Relaxed surfaces of ZrHf2N4 (Cmcm)

Miller indices refer to the conventional cell with roughly a = 3.2 Å, b = 10.2 Å, c = 10.6 Å. A slab's termination, or an adsorbate's site, needn't be the most stable one. Unless it was free, the lattice is the bulk crystal's, which may come from another functional.

A (023) slab (32 Hf, 64 N and 16 Zr atoms), relaxed in r2SCAN:
112
Lattice="6.2096 0 0 1.5524 18.7148 0 0 0 26.5434" pbc="T T F"
N 1.606 15.354 7.843
N 3.175 18.398 7.846
N 6.292 18.404 7.84
N 3.28 2.672 8.2
N 6.381 2.694 8.161
N 3.028 5.678 8.463
N 6.133 5.689 8.459
Hf 3.19 0.645 8.734
Hf 0.086 0.699 8.704
Hf 6.36 16.592 8.742
Zr 1.808 3.827 8.85
Zr 4.909 3.835 8.843
N 3.071 8.678 8.839
N 6.186 8.682 8.838
Hf 3.07 16.596 8.766
Hf 1.467 6.991 8.872
Hf 4.57 6.973 8.867
Zr 1.569 13.675 9.004
Hf 1.533 10.146 9.183
Hf 4.634 10.067 9.189
N 3.095 11.686 9.16
N 6.191 11.672 9.191
Zr 4.663 13.181 9.543
N 6.14 14.628 9.847
N 3.192 14.633 9.883
N 1.612 17.367 10.001
N 4.721 17.367 10.027
N 1.591 1.223 10.479
N 4.701 1.194 10.488
N 6.223 4.048 10.739
N 3.12 4.052 10.746
N 1.514 6.928 10.94
N 4.625 6.922 10.939
N 1.537 9.954 11.238
N 4.641 9.92 11.253
Hf 3.133 2.082 11.64
Hf 6.249 2.07 11.644
N 4.648 12.897 11.641
Zr 6.214 17.806 11.642
Zr 6.173 8.135 11.846
Hf 3.07 11.38 11.827
Hf 6.222 11.396 11.81
N 1.548 12.918 11.789
Zr 3.144 17.731 11.753
Hf 4.652 4.944 11.894
Hf 1.545 4.951 11.892
Zr 3.08 8.117 11.852
Hf 3.08 14.53 11.962
Hf 6.227 14.575 11.973
N 1.552 15.963 12.339
N 4.654 15.95 12.381
N 0.026 0.148 12.711
N 3.147 0.146 12.718
N 1.575 3.009 13.026
N 4.674 3.019 13.025
N 3.103 5.716 13.264
N 6.211 5.688 13.279
N 1.53 8.396 13.518
N 4.641 8.385 13.518
N 3.079 11.256 13.832
N 6.167 11.258 13.826
N 3.105 14.156 14.204
N 6.213 14.169 14.162
Hf 4.663 6.46 14.649
Hf 4.64 15.544 14.571
Hf 1.577 15.589 14.581
Hf 0.034 0.025 14.717
Hf 3.092 0.008 14.733
Zr 3.141 3.269 14.697
Zr 6.234 3.288 14.692
Hf 1.56 6.453 14.651
Zr 1.513 12.388 14.791
N 3.109 17.201 14.754
Hf 3.065 9.334 14.899
Hf 6.181 9.322 14.904
Zr 4.652 12.313 14.901
N 6.219 17.222 14.903
N 1.568 1.45 15.305
N 4.674 1.484 15.291
N 1.591 4.476 15.604
N 4.689 4.482 15.604
N 3.091 7.356 15.805
N 6.195 7.352 15.797
N 1.513 10.181 16.064
N 4.614 10.21 16.055
N 3.045 12.752 16.542
N 6.146 12.752 16.517
N 1.466 15.486 16.661
N 4.727 15.491 16.696
Zr 6.203 16.938 17.001
Hf 1.572 1.258 17.36
Hf 4.68 1.337 17.355
N 1.562 18.433 17.384
N 4.676 18.447 17.352
Zr 3.088 16.444 17.539
N 3.129 2.722 17.706
N 6.244 2.726 17.705
Hf 1.638 4.413 17.671
Hf 4.744 4.431 17.677
Zr 1.297 7.577 17.694
Zr 4.406 7.569 17.701
Hf 3.018 10.705 17.839
Hf 6.125 10.759 17.809
Hf 1.587 13.523 17.778
Hf 4.507 13.527 17.801
N 3.181 5.715 18.085
N 6.287 5.727 18.081
N 6.035 8.732 18.344
N 2.934 8.711 18.383
N 1.482 11.721 18.698
N 4.575 11.715 18.703
N 3.051 14.765 18.701
